Relaxed structures: amorphous SiO2/HfO2 with an oxide layer of 50% B and 50% Na

Each slab has the added oxide between SiO2 below and HfO2 above. Learned potentials melted, quenched and relaxed it. DFT then relaxed only its middle, for up to 12 steps.

A slab (B4Hf24Na4O104Si24), relaxed in r2SCAN:
160
Lattice="10.5 0 0 0 10.5 0 0 0 29" pbc="T T F"
O 8.34 2.939 5.431
O 9.342 5.638 5.67
O 2.795 9.296 5.861
O 4.373 0.968 6.019
O 0.444 3.66 6.029
O 0.24 7.899 5.995
Si 9.357 4.074 6.117
O 2.63 5.498 6.135
O 7.881 7.636 6.391
O 5.598 9.187 6.441
Si 9.432 7.019 6.538
O 2.979 3.093 6.636
O 5.832 3.13 6.559
Si 4.148 9.952 6.566
O 5.072 6.774 6.729
Si 1.552 8.604 6.734
Si 7.42 2.819 6.839
Si 1.805 4.212 6.761
Si 4.413 2.364 6.867
Si 6.339 7.835 7.005
Si 3.541 6.37 7.184
O 8.438 3.956 7.515
O 2.469 7.542 7.598
O 0.802 9.751 7.597
O 7.462 1.465 7.772
O 9.897 6.681 8.078
O 1.189 4.68 8.217
O 3.784 10.035 8.159
O 4.423 2.023 8.456
O 3.766 5.393 8.458
O 6.7 7.83 8.583
Si 0.62 0.262 8.837
O 9.77 1.144 8.823
O 1.883 1.278 8.837
Si 3.447 0.871 9.02
Si 0.252 5.694 9.079
Si 8.202 1.289 9.227
O 7.637 10.366 9.746
O 9.842 4.711 9.986
Si 4.302 5.342 9.981
O 5.841 5.825 10.025
Si 6.745 7.164 10.033
O 0.97 6.647 10.211
O 0.425 9.855 10.161
O 7.836 2.408 10.322
O 8.182 6.595 10.425
O 3.835 0.434 10.529
O 4.098 3.839 10.581
O 3.636 6.353 11.065
O 6.466 8.375 11.079
Si 8.978 5.422 11.151
Si 7.306 9.778 11.212
Si 10.444 9.882 11.737
Si 0.736 6.929 11.815
O 6.189 0.313 11.856
Si 7.6 2.871 11.86
O 8.756 9.561 11.924
Si 4.573 0.462 11.957
O 8.325 4.295 12.043
Si 4.513 3.405 12.103
O 6.086 3.288 12.156
O 0.626 8.455 12.245
O 9.882 6.159 12.268
O 0.395 0.626 12.537
O 4.022 1.912 12.568
Si 3.373 6.077 12.648
O 1.769 6.105 12.77
O 8.183 1.82 12.907
O 4.098 9.805 12.972
O 3.913 4.584 13.053
O 3.974 7.227 13.572
Na 1.927 1.464 13.768
Na 10.29 4.329 13.812
Si 4.529 8.664 14.05
B 8.412 2.037 14.279
O 6.131 8.453 14.258
Na 8.663 8.86 14.371
O 8.247 3.326 14.717
O 7.489 6.558 14.866
O 8.782 0.973 15.017
B 6.437 7.349 15.156
O 1.893 0.083 15.498
O 0.614 2.438 15.463
O 3.866 9.135 15.471
O 10.441 4.685 16.032
Hf 7.836 4.819 16.012
O 10.233 9.054 16.067
B 2.883 9.968 16.085
Hf 10.367 0.513 16.22
O 5.629 7.25 16.234
B 0.519 3.454 16.333
O 6.032 4.511 16.483
O 3.238 10.037 17.433
O 8.459 6.334 17.519
O 8.598 3.69 17.586
O 8.799 10.424 17.639
Na 4.706 1.525 17.68
O 0.896 3.332 17.693
O 3.719 3.613 17.722
O 3.361 6.748 17.673
Hf 4.713 8.441 17.666
Hf 4.847 5.259 17.941
O 0.539 6.918 17.895
O 0.72 0.107 18.081
Hf 10.169 5.111 18.107
Hf 10.1 8.752 18.079
O 6.026 9.786 18.103
O 5.704 7.134 18.817
O 6.438 1.75 18.934
Hf 7.558 0.071 19.14
Hf 2.43 3.489 19.183
O 6.381 4.81 19.227
Hf 7.661 3.208 19.283
Hf 7.51 6.617 19.288
Hf 2.128 6.865 19.279
Hf 2.263 10.231 19.299
O 1.122 5.073 19.529
O 8.573 8.508 19.544
O 3.11 1.576 19.642
O 1.007 8.62 19.607
O 3.571 8.63 19.627
O 8.866 1.617 19.82
O 3.617 5.139 19.763
O 8.916 5.09 19.791
O 2.388 3.34 21.401
O 7.64 3.339 21.391
O 2.39 6.838 21.402
O 7.641 6.839 21.391
O 2.388 10.341 21.402
O 7.639 10.34 21.392
O 4.914 3.335 21.596
O 10.167 3.336 21.592
O 4.915 6.834 21.595
O 10.168 6.837 21.59
O 4.914 10.335 21.596
O 10.166 10.335 21.593
Hf 3.801 1.586 21.888
Hf 9.053 1.585 21.876
Hf 3.801 5.085 21.888
Hf 9.053 5.086 21.876
Hf 3.803 8.585 21.887
Hf 9.054 8.585 21.876
Hf 1.136 3.335 22.984
Hf 6.39 3.334 22.978
Hf 1.136 6.835 22.983
Hf 6.39 6.834 22.977
Hf 1.136 10.334 22.984
Hf 6.39 10.334 22.978
O 7.683 1.588 23.349
O 7.683 5.087 23.347
O 7.682 8.586 23.346
O 2.431 1.588 23.361
O 5.244 1.584 23.409
O 10.49 1.585 23.404
O 2.43 5.085 23.36
O 5.243 5.085 23.409
O 10.489 5.086 23.406
O 2.431 8.587 23.358
O 5.243 8.584 23.409
O 10.489 8.584 23.406

A slab (B4Hf24Na4O104Si24), relaxed in r2SCAN:
160
Lattice="10.5 0 0 0 10.5 0 0 0 28" pbc="T T F"
O 6.88 1.986 5.074
O 9.453 3.037 5.063
O 0.9 5.006 5.167
O 8.8 5.603 5.288
O 7.811 8.13 5.309
O 8.746 0.333 5.446
O 3.539 5.602 5.465
Si 8.409 1.913 5.649
O 6.226 5.941 5.567
O 4.389 0.881 5.726
Si 9.922 4.499 5.683
O 1.839 7.519 5.677
O 4.967 3.49 5.772
Si 2.026 5.938 5.931
Si 7.684 6.596 5.91
Si 5.539 1.998 5.996
O 10.185 8.838 5.996
O 2.057 10.131 5.978
Si 4.941 5.082 6.083
Si 8.664 9.329 6.057
Si 1.22 8.806 6.42
Si 3.386 0.126 6.767
O 8.416 2.32 7.221
O 10.035 4.465 7.312
O 5.978 1.661 7.542
O 1.813 5.718 7.531
O 7.998 6.759 7.524
O 3.985 9.291 7.453
O 8.048 9.364 7.577
O 4.933 5.23 7.687
O 3.024 1.074 8.011
O 1.264 8.725 8.042
O 1.68 3.224 8.109
Si 0.859 4.606 8.226
O 5.887 7.891 8.236
Si 7.259 2.281 8.336
Si 7.469 8.053 8.376
Si 4.512 8.521 8.754
Si 2.735 2.34 8.949
O 6.699 3.683 8.984
Si 5.18 4.319 9.001
O 4.135 3.117 9.11
O 3.549 7.307 9.185
O 10.096 10.119 9.41
O 7.902 1.353 9.504
Si 0.743 8.963 9.535
O 0.378 4.921 9.715
O 0.221 7.516 10.021
O 7.793 8.186 9.963
O 4.757 9.463 10.046
Si 9.17 0.653 10.248
O 4.867 5.264 10.3
O 2.17 2.024 10.413
Si 3.761 6.451 10.534
O 1.86 9.393 10.624
Si 0.721 6.149 10.732
O 10.083 1.817 10.879
O 2.312 5.992 11.016
Si 7.807 8.804 11.482
O 8.549 10.267 11.468
Si 1.08 2.059 11.642
Si 4.798 8.977 11.607
Na 9.291 3.843 11.716
O 4.472 7.369 11.664
O 10.357 5.942 12.02
O 6.329 9.113 12.079
Si 2.04 9.711 12.238
O 3.675 9.766 12.448
O 1.365 0.675 12.474
O 8.659 7.929 12.505
O 0.892 3.286 12.576
O 7.919 5.362 12.583
Na 5.803 5.525 12.713
Si 9.054 6.372 12.947
O 1.26 8.74 13.216
Na 9.834 10.336 13.469
O 9.783 6.411 14.388
O 2.38 6.59 14.64
O 5.174 5.286 14.768
Na 0.778 4.214 14.871
Hf 0.673 7.666 14.966
O 7.246 4.242 15.419
O 9.934 9.272 15.35
O 5.697 8.401 15.648
B 6.026 4.811 15.727
Hf 3.653 6.012 15.974
O 9.48 3.909 16.376
B 8.138 3.965 16.422
B 9.732 10.107 16.417
O 7.846 7.287 16.458
B 6.611 7.813 16.461
O 2.786 4.488 16.729
O 1.005 7.283 16.855
O 8.477 10.462 16.875
O 0.362 0.174 16.96
O 5.566 4.978 17.009
Hf 4.55 9.295 17.225
O 3.686 7.411 17.457
O 3.159 0.178 17.659
O 7.682 3.677 17.713
O 6.14 7.842 17.833
O 5.788 0.292 17.918
O 0.912 3.216 17.992
Hf 9.687 3.74 18.488
Hf 8.165 7.337 18.51
O 4.413 2.711 18.571
Hf 2.675 3.925 18.617
O 9.688 8.529 18.585
Hf 7.743 0.436 18.66
Hf 0.85 0.52 18.795
O 9.577 5.836 18.751
Hf 0.775 7.345 18.785
Hf 5.965 3.958 18.857
O 9.53 1.582 18.968
O 4.276 5.212 19.237
Hf 4.871 7.085 19.224
Hf 4.211 0.77 19.261
O 4.394 9.11 19.299
O 1.774 5.629 19.436
O 6.823 5.86 19.445
O 1.586 9.184 19.439
O 2.271 1.862 19.511
O 6.885 2.143 19.515
O 7.418 9.152 19.514
O 0.469 0.383 21.082
O 5.72 0.385 21.086
O 0.468 3.878 21.078
O 5.719 3.882 21.086
O 0.467 7.381 21.078
O 5.719 7.383 21.085
O 3 0.381 21.277
O 8.25 0.387 21.28
O 2.999 3.884 21.273
O 8.248 3.885 21.279
O 2.998 7.382 21.278
O 8.248 7.386 21.285
Hf 1.885 2.132 21.559
Hf 7.134 2.135 21.569
Hf 1.886 5.631 21.56
Hf 7.136 5.635 21.57
Hf 1.886 9.132 21.561
Hf 7.137 9.136 21.568
Hf 4.472 0.382 22.669
Hf 9.723 0.385 22.668
Hf 4.47 3.882 22.669
Hf 9.724 3.882 22.667
Hf 4.473 7.381 22.67
Hf 9.726 7.383 22.669
O 0.522 2.133 23.038
O 5.77 2.132 23.045
O 0.522 5.63 23.035
O 5.771 5.634 23.044
O 0.522 9.128 23.037
O 5.77 9.132 23.041
O 3.327 2.135 23.085
O 8.579 2.136 23.093
O 3.327 5.632 23.09
O 8.581 5.633 23.096
O 3.328 9.133 23.091
O 8.58 9.139 23.095

A slab (B4Hf24Na4O104Si24), relaxed in r2SCAN:
160
Lattice="10.5 0 0 0 10.5 0 0 0 29" pbc="T T F"
O 8.882 0.385 5.331
O 0.942 1.291 5.424
O 6.196 0.616 5.643
O 3.593 0.827 5.558
O 0.524 9.231 5.553
O 0.556 6.672 5.785
Si 10.387 0.167 5.91
O 7.774 2.646 6.124
O 2.601 3.229 6.066
Si 7.65 1.052 6.176
Si 2.325 1.642 6.167
O 9.667 4.363 6.282
O 2.803 8.039 6.29
Si 1.197 8.036 6.406
Si 4.857 0.524 6.541
O 7.023 5.058 6.546
O 5.389 7.23 6.473
Si 8.195 3.984 6.903
O 4.294 5.002 6.877
Si 0.125 5.529 6.851
Si 5.708 5.776 7.134
Si 4.173 8.086 7.15
O 4.696 9.592 7.243
Si 2.924 4.26 7.281
O 10.269 0.291 7.521
O 1.544 5.079 7.511
O 7.701 0.554 7.728
O 2.305 1.253 7.77
O 4.858 1.587 7.799
O 9.619 6.216 7.945
O 0.794 8.129 8.003
O 8.791 8.791 8.425
Si 8.999 10.402 8.431
O 8.339 3.732 8.499
O 3.883 7.493 8.644
Si 3.509 1.893 8.677
O 3.242 3.494 8.686
O 5.988 5.991 8.722
Si 9.894 7.629 8.682
Si 5.003 6.848 9.7
O 9.169 0.565 9.87
O 3.576 1.101 10.051
Si 8.159 4.027 10.074
O 9.991 7.551 10.312
O 8.616 5.504 10.375
O 5.786 8.101 10.367
O 6.613 3.796 10.48
Na 3.491 9.209 10.77
O 4.278 6.052 10.889
O 6.872 1.489 11.049
B 6.164 2.661 11.068
O 9.003 3.119 11.116
Si 8.201 0.58 11.163
O 7.689 9.599 11.35
Si 9.122 6.646 11.376
Si 3.824 1.548 11.619
O 4.936 2.722 11.63
Si 6.676 8.418 11.726
O 2.159 4.931 11.872
O 2.447 2.252 12.019
O 7.726 7.205 11.998
Si 3.318 6.042 12.235
O 4.216 0.199 12.315
O 2.734 7.609 12.306
O 9.178 0.972 12.409
Si 9.367 2.594 12.612
O 10.042 6.178 12.598
Si 1.878 3.58 12.712
O 0.315 3.2 12.883
O 5.723 8.696 12.947
O 3.961 5.661 13.644
Si 2.332 8.195 13.821
O 1.536 9.631 13.767
O 8.613 2.901 13.986
Si 10.356 6.379 14.208
Na 9.72 10.003 14.249
Hf 4.989 10.244 14.229
O 2.279 3.72 14.25
Na 5.84 6.89 14.325
B 1.883 0.361 14.445
O 1.317 7.061 14.357
O 6.258 1.248 14.475
O 3.177 0.662 14.642
O 9.285 7.523 14.64
O 3.662 8.342 14.713
O 0.817 1.162 14.796
O 10.35 5.002 14.979
O 7.349 8.831 15.051
Hf 0.447 3.115 15.441
B 8.351 8.037 15.504
Hf 7.563 2.274 15.613
Hf 3.343 4.833 15.643
O 5.238 5.596 15.985
O 4.653 3.387 16.232
B 5.665 4.336 16.286
O 5.045 9.969 16.255
O 6.964 3.963 16.444
O 7.923 0.678 16.71
Na 3.796 1.311 16.701
O 1.908 3.41 16.721
O 9.475 2.847 16.756
O 2.654 6.356 16.771
O 8.414 7.922 16.85
Hf 3.777 8.184 16.924
Hf 6.779 9.317 17.099
O 2.319 9.56 17.053
O 5.619 7.877 17.588
O 10.347 6.106 17.862
O 10.08 9.66 18.135
Hf 9.043 0.928 18.509
Hf 9.134 4.464 18.602
Hf 1.81 6.143 18.739
Hf 9.445 7.749 18.66
O 3.135 1.056 18.815
O 0.541 1.327 18.799
Hf 1.986 2.822 18.811
O 3.219 4.508 18.814
O 3.26 7.834 18.826
Hf 1.567 9.874 18.817
O 7.573 9.819 18.892
O 7.986 2.703 18.96
O 7.997 6.119 18.992
O 0.567 4.219 19.203
O 0.838 7.9 19.349
O 5.237 2.702 20.082
O 5.232 6.205 20.145
O 5.178 9.707 20.122
O 8.709 0.854 20.553
Hf 4.234 0.954 20.64
O 8.68 4.415 20.601
O 8.677 8.022 20.561
O 2.768 2.743 20.706
Hf 4.269 4.471 20.66
O 2.714 6.176 20.68
Hf 4.256 7.941 20.656
O 2.682 9.742 20.653
Hf 7.165 2.704 20.95
Hf 7.165 6.208 20.949
Hf 7.165 9.705 20.952
O 6.275 0.955 21.575
O 0.25 2.695 21.606
O 6.277 4.455 21.567
O 0.249 6.201 21.608
O 6.274 7.955 21.576
O 0.249 9.699 21.617
Hf 9.687 0.953 22.322
Hf 9.689 4.454 22.309
Hf 9.687 7.953 22.318
O 3.328 0.951 22.495
Hf 2.001 2.7 22.542
O 3.329 4.455 22.494
Hf 2.002 6.202 22.544
O 3.332 7.953 22.506
Hf 2.002 9.699 22.548
O 8.473 2.703 22.669
O 8.471 6.197 22.664
O 8.47 9.699 22.675
O 0.962 0.954 23.391
O 0.962 4.448 23.382
O 0.961 7.948 23.389

A slab (B4Hf24Na4O104Si24), relaxed in r2SCAN:
160
Lattice="10.5 0 0 0 10.5 0 0 0 28" pbc="T T F"
O 8.595 2.858 5.05
O 0.786 3.398 5.226
O 10.207 0.818 5.315
O 5.875 2.416 5.372
O 2.65 5.409 5.389
O 3.262 2.797 5.525
O 3.583 8.041 5.599
O 1.741 9.798 5.591
Si 10.053 2.413 5.653
O 4.184 0.282 5.811
Si 2.167 3.931 5.93
Si 7.246 3.088 5.952
O 9.866 8.601 6.009
Si 4.482 1.883 6.056
Si 0.245 10.005 6.125
O 7.181 4.684 6.234
O 5.073 6.066 6.163
Si 3.532 6.531 6.203
O 7.477 7.368 6.2
Si 3.209 9.513 6.186
Si 6.567 6.095 6.737
Si 8.673 8.107 7.033
O 10.048 2.59 7.263
O 7.49 2.323 7.361
O 4.572 2.184 7.645
O 2.063 4.099 7.564
O 2.935 6.519 7.723
O 0.291 10.341 7.715
O 3.147 9.309 7.788
O 8.343 9.506 7.827
Si 8.811 2.454 8.283
O 8.938 7.068 8.302
O 6.499 6.269 8.358
Si 2.335 5.307 8.635
Si 9.527 10.202 8.725
O 8.967 1.128 9.172
Si 4.606 1.847 9.263
O 8.965 3.639 9.348
Si 3.309 9.787 9.296
O 4.617 0.242 9.41
Si 7.666 6.88 9.371
O 0.973 5.602 9.464
O 2.007 0.122 9.809
O 3.497 5.117 9.802
O 7.043 8.344 9.788
O 3.223 2.353 10.024
O 9.911 9.317 9.993
O 5.956 2.382 10.07
Na 6.1 4.681 10.221
O 3.62 8.51 10.213
O 0.522 2.315 10.594
O 7.823 5.998 10.646
Si 1.955 1.512 10.675
Si 9.612 3.178 10.782
O 7.157 0.207 10.926
Si 0.571 5.698 11.045
Si 7.05 9.134 11.184
Si 6.877 1.726 11.352
Si 3.466 5.37 11.431
O 10.488 7.149 11.387
O 8.341 2.483 11.532
O 10.051 4.535 11.544
Si 9.957 8.677 11.475
Si 4.153 8.334 11.739
O 1.924 5.392 11.895
O 4.164 6.735 11.929
O 8.405 8.697 12.022
O 5.683 8.816 12.002
O 4.409 4.221 12.056
O 2.175 1.061 12.218
O 0.491 9.544 12.326
O 6.064 1.839 12.709
O 3.128 9.12 12.688
Na 8.058 6.443 12.899
Si 1.876 10.124 12.974
B 5.055 4.088 13.284
O 6.22 4.801 13.477
O 9.716 7.547 14.167
O 4.495 3.367 14.282
B 0.412 7.303 14.418
O 1.606 10.274 14.517
Hf 6.116 1.407 14.715
B 6.876 4.742 14.734
O 1.641 7.104 14.686
O 7.829 0.791 14.846
Na 9.5 2.29 15.141
O 5.07 10.179 15.053
O 7.124 3.497 15.255
O 7.291 5.924 15.264
Na 9.015 9.495 15.376
B 4.711 9.17 15.862
O 2.517 1.923 16.021
Hf 3.699 3.405 16.155
O 3.419 8.894 16.309
Hf 1.823 0.093 16.473
O 3.065 5.257 16.588
O 5.609 8.399 16.647
O 10.492 0.863 16.663
O 5.383 2.122 16.659
O 0.33 5.684 16.702
Hf 1.846 6.876 16.775
O 5.573 4.965 17.018
O 0.833 8.694 16.971
O 9.247 3.407 17.143
Hf 6.926 6.754 17.125
Hf 7.184 3.398 17.416
O 8.395 8.092 17.445
O 7.955 5.306 18.112
O 3.21 0.095 18.155
O 7.833 1.638 18.152
O 3.501 3.318 18.238
Hf 9.95 4.972 18.305
Hf 9.775 1.707 18.353
O 3.149 7.054 18.424
Hf 4.376 8.752 18.419
Hf 4.613 1.561 18.544
Hf 4.254 5.254 18.483
Hf 9.997 8.58 18.473
O 5.693 6.938 18.86
O 0.417 3.339 19.006
O 5.875 3.323 19.033
O 0.367 6.851 18.962
O 5.619 10.302 18.97
O 0.183 10.39 19.018
O 4.479 1.617 20.614
O 9.73 1.623 20.608
O 4.476 5.121 20.611
O 9.724 5.123 20.609
O 4.478 8.621 20.614
O 9.727 8.614 20.611
O 1.755 1.616 20.81
O 7.007 1.617 20.8
O 1.753 5.117 20.814
O 7.003 5.117 20.802
O 1.755 8.611 20.812
O 7.005 8.618 20.802
Hf 0.64 3.366 21.095
Hf 5.889 3.366 21.092
Hf 0.639 6.864 21.101
Hf 5.889 6.867 21.091
Hf 0.642 10.364 21.095
Hf 5.888 10.368 21.096
Hf 3.226 1.615 22.199
Hf 8.476 1.617 22.191
Hf 3.227 5.115 22.2
Hf 8.473 5.116 22.193
Hf 3.226 8.613 22.201
Hf 8.474 8.616 22.193
O 2.078 3.365 22.626
O 4.519 3.366 22.565
O 7.326 3.367 22.618
O 9.767 3.369 22.564
O 2.08 6.864 22.632
O 4.522 6.867 22.568
O 7.327 6.867 22.617
O 9.768 6.866 22.573
O 2.078 10.363 22.624
O 4.52 10.369 22.571
O 7.327 10.367 22.619
O 9.768 10.37 22.561

A slab (B4Hf24Na4O104Si24), relaxed in r2SCAN:
160
Lattice="10.5 0 0 0 10.5 0 0 0 28" pbc="T T F"
O 2.804 2.815 5.082
O 8.186 3.61 5.063
O 5.684 2.677 5.229
O 4.209 0.537 5.293
O 9.304 6.249 5.319
O 7.726 0.898 5.447
O 0.268 4.088 5.403
O 0.856 7.983 5.504
Si 4.201 2.12 5.655
Si 7.235 2.443 5.737
Si 9.264 4.665 5.736
O 8.827 8.846 5.746
O 6.186 9.282 5.725
O 3.549 8.567 5.812
Si 1.425 3.113 5.973
Si 9.853 7.605 6.056
Si 4.667 9.713 6.113
Si 7.643 9.903 6.138
O 0.707 1.694 6.367
Si 2.077 8.446 6.488
O 1.689 9.894 7.092
O 4.124 2.274 7.26
O 8.797 4.752 7.291
O 7.365 2.613 7.36
O 1.978 3.761 7.359
Si 0.971 0.713 7.65
O 2.145 7.383 7.721
O 10.065 7.369 7.682
O 4.688 10.034 7.702
O 7.71 10.076 7.749
Si 2.926 2.761 8.227
Si 7.881 3.848 8.277
O 10.11 0.345 8.413
O 1.993 1.491 8.657
O 6.528 4.613 8.72
Si 0.854 7.152 8.685
Si 8.585 0.173 9.001
O 0.762 5.535 9.018
Si 4.941 9.548 9.27
O 9.064 3.813 9.477
O 3.428 3.477 9.564
O 3.978 8.342 9.836
O 7.897 1.402 9.908
O 6.362 8.961 9.896
O 8.774 9.336 9.883
O 4.631 0.454 9.979
Si 10.439 4.562 10.031
O 7.485 6.618 9.954
O 0.504 7.835 10.118
Si 6.494 5.314 10.192
Si 7.736 8.187 10.361
O 0.926 3.336 10.507
O 5.099 6.003 10.672
Si 2.528 3.245 10.901
O 6.941 4 11.08
Si 4.3 7.362 11.122
Si 7.397 2.386 11.251
O 10.08 5.603 11.272
Si 10.175 7.233 11.429
Si 4.538 1.012 11.492
O 3.144 1.873 11.574
O 8.666 7.841 11.721
O 5.971 1.736 11.774
O 2.882 7.049 11.817
O 2.782 4.437 11.91
O 8.582 2.36 12.335
O 5.216 8.054 12.302
O 4.3 10.256 12.485
O 0.545 7.753 12.704
B 5.085 9.246 13.038
Si 2.007 7.154 13.195
Na 1.379 9.986 13.225
Si 2.367 4.302 13.487
O 1.224 3.147 13.577
Hf 9.859 2.428 13.922
O 1.678 5.729 13.854
O 9.828 0.415 14.238
O 3.781 4.23 14.22
O 2.697 8.155 14.224
O 5.735 9.368 14.191
Na 8.452 8.599 14.623
Na 4.804 6.481 14.739
O 4.212 1.404 15.049
O 8.881 3.332 15.338
O 6.243 4.718 15.286
B 10.451 0.348 15.574
Hf 4.871 3.246 15.616
O 1.212 10.098 15.564
O 8.98 6.532 15.658
O 0.431 1.806 15.759
Hf 5.716 10.412 16.013
Hf 2.438 1.274 16.113
O 6.48 1.776 16.275
B 10.102 6.417 16.415
O 0.688 7.196 16.39
Hf 2.299 8.352 16.378
O 7.266 9.223 16.431
O 2.88 3.229 16.457
Hf 7.675 5.146 16.523
O 3.759 9.998 16.617
O 9.534 0.181 16.701
O 3.808 7.048 16.79
Hf 9.253 2.279 17.119
O 9.997 5.332 17.343
O 5.031 3.453 17.611
O 6.622 6.339 17.668
O 7.765 3.573 17.766
B 0.475 4.501 17.959
O 5.946 0.091 18.13
O 2.305 1.311 18.054
O 0.126 3.199 18.138
Hf 8.185 9.789 18.146
O 2.039 8.997 18.209
Hf 6.339 2.103 18.397
O 1.654 4.934 18.396
Hf 4.866 6.693 18.418
Hf 3.108 3.376 18.516
O 8.303 1.29 18.661
Hf 3.545 10.219 18.729
Na 0.994 7.184 19.02
O 9.282 8.567 19.091
O 4.127 5.043 19.216
O 4.492 8.483 19.201
O 4.38 1.687 19.253
O 2.759 3.251 20.819
O 8.01 3.259 20.822
O 2.764 6.757 20.818
O 8.012 6.756 20.823
O 2.763 10.263 20.822
O 8.014 10.256 20.823
O 0.038 3.257 21.018
O 5.288 3.254 21.016
O 0.04 6.755 21.012
O 5.29 6.757 21.019
O 0.04 10.256 21.02
O 5.292 10.257 21.013
Hf 4.173 1.505 21.306
Hf 9.426 1.506 21.306
Hf 4.177 5.005 21.302
Hf 9.424 5.006 21.306
Hf 4.178 8.508 21.304
Hf 9.426 8.505 21.306
Hf 1.511 3.255 22.405
Hf 6.759 3.255 22.406
Hf 1.512 6.754 22.401
Hf 6.762 6.755 22.409
Hf 1.512 10.256 22.407
Hf 6.761 10.256 22.406
O 0.363 1.506 22.833
O 2.805 1.507 22.782
O 5.612 1.505 22.832
O 8.053 1.508 22.777
O 0.365 5.008 22.831
O 2.806 5.005 22.772
O 5.614 5.006 22.831
O 8.055 5.007 22.781
O 0.365 8.503 22.832
O 2.806 8.508 22.773
O 5.615 8.509 22.834
O 8.056 8.506 22.779

A slab (B4Hf24Na4O104Si24), relaxed in r2SCAN:
160
Lattice="10.5 0 0 0 10.5 0 0 0 28" pbc="T T F"
O 7.322 1.73 5.135
O 6.641 9.567 5.215
O 9.236 10.458 5.244
O 7.495 7.1 5.401
O 0.609 8.67 5.36
O 7.77 4.581 5.453
O 1.306 0.767 5.604
Si 7.697 0.242 5.687
O 10.034 6.24 5.666
O 4.83 7.526 5.803
O 2.22 6.694 5.86
Si 6.352 8.117 5.947
Si 0.179 10.134 5.898
Si 7.357 3.101 6.041
Si 8.454 5.959 6.043
O 3.028 2.708 6.074
O 4.219 4.967 6.163
Si 0.727 7.261 6.161
Si 3.73 6.478 6.427
O 5.844 3.1 6.659
Si 1.938 1.7 6.776
Si 4.263 3.494 6.83
O 8.655 2.882 6.97
O 7.672 0.173 7.321
O 6.643 8.289 7.53
O 0.143 10.117 7.528
O 0.671 2.4 7.576
O 8.443 6.073 7.676
O 0.541 7.594 7.761
O 2.887 0.908 7.862
O 3.634 6.554 8.025
Si 9.725 2.888 8.158
Si 7.491 9.409 8.33
O 3.903 3.24 8.422
Si 0.024 8.908 8.609
O 10.012 4.357 8.792
O 8.907 8.734 8.775
Si 3.737 1.721 8.956
O 5.154 1.021 9.069
Si 8.869 5.438 9.114
O 9.384 1.836 9.378
Si 3.358 6.59 9.585
O 6.939 10.003 9.735
O 7.639 4.642 9.883
O 0.71 9.468 9.937
O 3.005 5.1 10.142
O 2.08 7.419 10.079
O 9.597 6.42 10.187
Si 6.058 0.717 10.374
O 3.074 1.719 10.402
O 4.622 7.2 10.389
O 6.69 2.235 10.76
Si 9.632 1.651 11.016
Si 1.489 8.58 11.04
Si 7.596 3.527 11.091
O 0.713 1.76 11.421
O 9.089 3.132 11.525
O 5.309 0.25 11.691
Si 2.24 2.033 11.702
Si 2.597 5.026 11.704
Si 10.26 6.415 11.673
O 8.967 0.482 11.835
O 6.525 6.581 11.945
O 2.594 9.305 11.866
O 1.037 5.444 11.959
Si 4.929 6.95 11.963
O 0.318 7.903 11.974
O 2.629 3.515 12.239
O 7.024 4.2 12.506
O 3.78 5.862 12.477
O 9.063 5.978 12.682
Na 7.428 9.472 12.69
Si 7.478 5.726 12.908
O 2.814 1.177 12.969
O 4.919 8.151 12.99
Na 5.495 2.414 13.237
Hf 4.019 9.87 13.204
Na 10.217 0.305 13.854
O 5.67 0.188 14.242
B 2.481 1.747 14.291
O 7.209 6.106 14.467
O 1.219 1.783 14.682
Na 0.404 3.839 14.77
O 7.867 8.454 14.794
O 3.588 2.195 14.936
O 3.008 9.441 14.851
B 7.279 7.318 15.151
B 6.307 0.576 15.331
O 6.821 1.891 15.383
O 6.494 10.281 16.433
O 6.932 7.167 16.5
O 9.453 0.056 16.572
B 6.957 2.555 16.576
O 9.714 4.25 16.604
O 7.089 3.909 16.655
O 1.849 4.012 16.667
O 1.747 7.233 16.66
Hf 3.02 8.939 16.746
O 4.35 4.034 16.841
O 4.272 7.294 16.76
O 9.433 7.324 16.846
Hf 3.137 2.342 16.916
Hf 8.22 9.072 16.936
O 3.88 0.379 16.982
Hf 2.923 5.649 17.219
Hf 8.339 5.559 17.157
O 6.608 2.01 17.8
O 1.438 1.902 17.942
O 1.409 9.35 17.962
Hf 5.435 0.237 18.248
Hf 0.036 0.443 18.222
Hf 0.335 3.804 18.184
Hf 0.4 7.449 18.228
Hf 5.651 3.935 18.323
Hf 5.622 7.363 18.286
O 6.797 5.637 18.531
O 6.793 9.042 18.46
O 1.492 5.634 18.607
O 4.295 2.19 18.73
O 4.236 9.024 18.689
O 9.473 9.095 18.742
O 9.55 2.181 18.768
O 4.266 5.644 18.784
O 9.488 5.573 18.777
O 0.162 0.365 20.402
O 5.411 0.365 20.392
O 0.161 3.863 20.399
O 5.409 3.868 20.392
O 0.163 7.369 20.398
O 5.411 7.364 20.39
O 2.884 0.368 20.585
O 8.136 0.366 20.592
O 2.88 3.866 20.584
O 8.135 3.867 20.592
O 2.885 7.366 20.592
O 8.133 7.369 20.587
Hf 4 2.118 20.871
Hf 9.252 2.117 20.884
Hf 3.997 5.615 20.874
Hf 9.248 5.619 20.877
Hf 4 9.118 20.872
Hf 9.252 9.116 20.883
Hf 1.418 0.365 21.983
Hf 6.664 0.364 21.978
Hf 1.414 3.864 21.982
Hf 6.661 3.866 21.978
Hf 1.414 7.366 21.983
Hf 6.661 7.365 21.977
O 5.368 2.119 22.345
O 5.364 5.617 22.349
O 5.368 9.117 22.346
O 0.119 2.117 22.36
O 2.563 2.116 22.401
O 7.809 2.116 22.405
O 0.116 5.62 22.35
O 2.558 5.612 22.402
O 7.806 5.619 22.401
O 0.122 9.115 22.358
O 2.564 9.119 22.401
O 7.81 9.114 22.405
